Relaxed crystal structures

Ba3AlBi3 (Cmce), relaxed in r2SCAN+rVV10:
{"group": "Cmce", "cell": {"a": 21.531, "b": 7.315, "c": 14.357}, "sites": [["Ba", "8f", 0, 0.1888, 0.146], ["Ba", "16g", 0.174, 0.197, 0.8715], ["Al", "8d", 0.4145, 0, 0], ["Bi", "8f", 0, 0.207, 0.3958], ["Bi", "16g", 0.1599, 0.2034, 0.6214]]}

Ba3ScSb3 (Cmce), relaxed in r2SCAN+rVV10:
{"group": "Cmce", "cell": {"a": 21.461, "b": 7.397, "c": 14.287}, "sites": [["Ba", "8f", 0, 0.1733, 0.1556], ["Ba", "16g", 0.1771, 0.1849, 0.8675], ["Sc", "8d", 0.415, 0, 0], ["Sb", "8f", 0, 0.2198, 0.3984], ["Sb", "16g", 0.1599, 0.2045, 0.6216]]}

Ba3YBi3 (Cmce), relaxed in r2SCAN+rVV10:
{"group": "Cmce", "cell": {"a": 22.016, "b": 7.733, "c": 14.57}, "sites": [["Ba", "8f", 0, 0.1685, 0.1562], ["Ba", "16g", 0.1786, 0.1782, 0.8667], ["Y", "8d", 0.4129, 0, 0], ["Bi", "8f", 0, 0.2312, 0.3947], ["Bi", "16g", 0.1621, 0.2183, 0.6252]]}

TlBa2AgTe3 (Cmce), relaxed in r2SCAN+rVV10:
{"group": "Cmce", "cell": {"a": 20.923, "b": 7.093, "c": 14.099}, "sites": [["Tl", "8f", 0, 0.2148, 0.1448], ["Ba", "16g", 0.1659, 0.2067, 0.8694], ["Ag", "8d", 0.4293, 0, 0], ["Te", "8f", 0, 0.2482, 0.381], ["Te", "16g", 0.166, 0.2104, 0.6194]]}

Ba2AgInTe3 (Cmce), relaxed in r2SCAN+rVV10:
{"group": "Cmce", "cell": {"a": 20.924, "b": 7.049, "c": 14.011}, "sites": [["In", "8f", 0, 0.2181, 0.1438], ["Ba", "16g", 0.1662, 0.207, 0.8695], ["Ag", "8d", 0.4322, 0, 0], ["Te", "8f", 0, 0.2583, 0.3757], ["Te", "16g", 0.1651, 0.2103, 0.6193]]}

LiTlBa2Te3 (Cmce), relaxed in r2SCAN+rVV10:
{"group": "Cmce", "cell": {"a": 20.867, "b": 7.061, "c": 14.011}, "sites": [["Tl", "8f", 0, 0.2064, 0.1461], ["Ba", "16g", 0.1659, 0.2043, 0.8683], ["Li", "8d", 0.4287, 0, 0], ["Te", "8f", 0, 0.2311, 0.3848], ["Te", "16g", 0.1657, 0.2094, 0.6187]]}

LiBa2InTe3 (Cmce), relaxed in r2SCAN:
{"group": "Cmce", "cell": {"a": 21.025, "b": 7.062, "c": 14.015}, "sites": [["In", "8f", 0, 0.2045, 0.1459], ["Ba", "16g", 0.1664, 0.2069, 0.8684], ["Li", "8d", 0.432, 0, 0], ["Te", "8f", 0, 0.2343, 0.3756], ["Te", "16g", 0.1648, 0.2113, 0.6186]]}

LiBa3BiTe2 (Cmce), relaxed in r2SCAN+rVV10:
{"group": "Cmce", "cell": {"a": 21.154, "b": 7.193, "c": 14.254}, "sites": [["Ba", "8f", 0, 0.2074, 0.1409], ["Ba", "16g", 0.1674, 0.2131, 0.8688], ["Li", "8d", 0.421, 0, 0], ["Bi", "8f", 0, 0.2234, 0.3867], ["Te", "16g", 0.1665, 0.2175, 0.619]]}
